Crystal record: ZnInSbTe (R3m)

ZnInSbTe was derived from ZnInAsTe (R3m; itself a constructed crystal) by replacing As by Sb.

Method
We optimised the atoms and lattice with plane-wave r2SCAN in VASP, keeping the symmetry. We then ran the hybrid HSE06 (VASP) on the result. For comparison we relaxed it with PBEsol (VASP) and the machine-learned potential PET-OMAD-S.

Computing times, on virtual CPUs of a shared Intel Xeon server
Method | k-points | One run
r2SCAN (VASP) | 11×11×11 | not given
r2SCAN (GPAW) | 11×11×11 | 26 min on 8 CPUs
PBEsol (VASP) | 11×11×11 | not given
B3LYP (VASP) | 6×6×6 | not given
HSE06 (VASP) | 10×10×10 | not given
PET-OMAD-S | n/a | under 1 s on 1 CPU
One run is the wall time to compute the 4-atom cell from scratch, at fixed geometry with those k-points, plus any analysis of its bands, orbitals and charges, which differs between methods. HSE06 (VASP) takes its exact exchange from every second k-point along each axis.

Spin-orbit coupling is left out of the properties listed below, though the crystal holds Sb and Te.

Structure
data_ZnInSbTe
_symmetry_space_group_name_H-M 'R3m'
_symmetry_Int_Tables_number 160
_cell_length_a 4.504
_cell_length_b 4.504
_cell_length_c 21.942
_cell_angle_alpha 90
_cell_angle_beta 90
_cell_angle_gamma 120
loop_
_atom_site_label
_atom_site_fract_x
_atom_site_fract_y
_atom_site_fract_z
Zn1 0 0 0.9951
Sb1 0 0 0.1146
In1 0 0 0.4926
Te1 0 0 0.6229

Zn has 1 Sb at 2.62 and 3 Te at 2.74 Å; In has 3 Sb at 2.78 and 1 Te at 2.86 Å.

Stability
At 0 K, PET-OMAD-S finds no imaginary vibration in a supercell of 16 atoms.

Properties
Property | Method and value
Band gap (eV) | r2SCAN gives 0.62, HSE06 gives 0.95, PBEsol gives 0.15
Formation energy (eV/atom) | r2SCAN gives −0.364, PBEsol gives −0.196, PET-OMAD-S gives −0.204
Volume per atom (Å³) | r2SCAN gives 32.12, PBEsol gives 31.49, PET-OMAD-S gives 31.50
Bulk modulus (GPa) | PET-OMAD-S gives 43
Harmonic-mean electron mass (m_e) | r2SCAN gives 0.059
Harmonic-mean hole mass (m_e) | r2SCAN gives 0.11

In r2SCAN the gap is direct.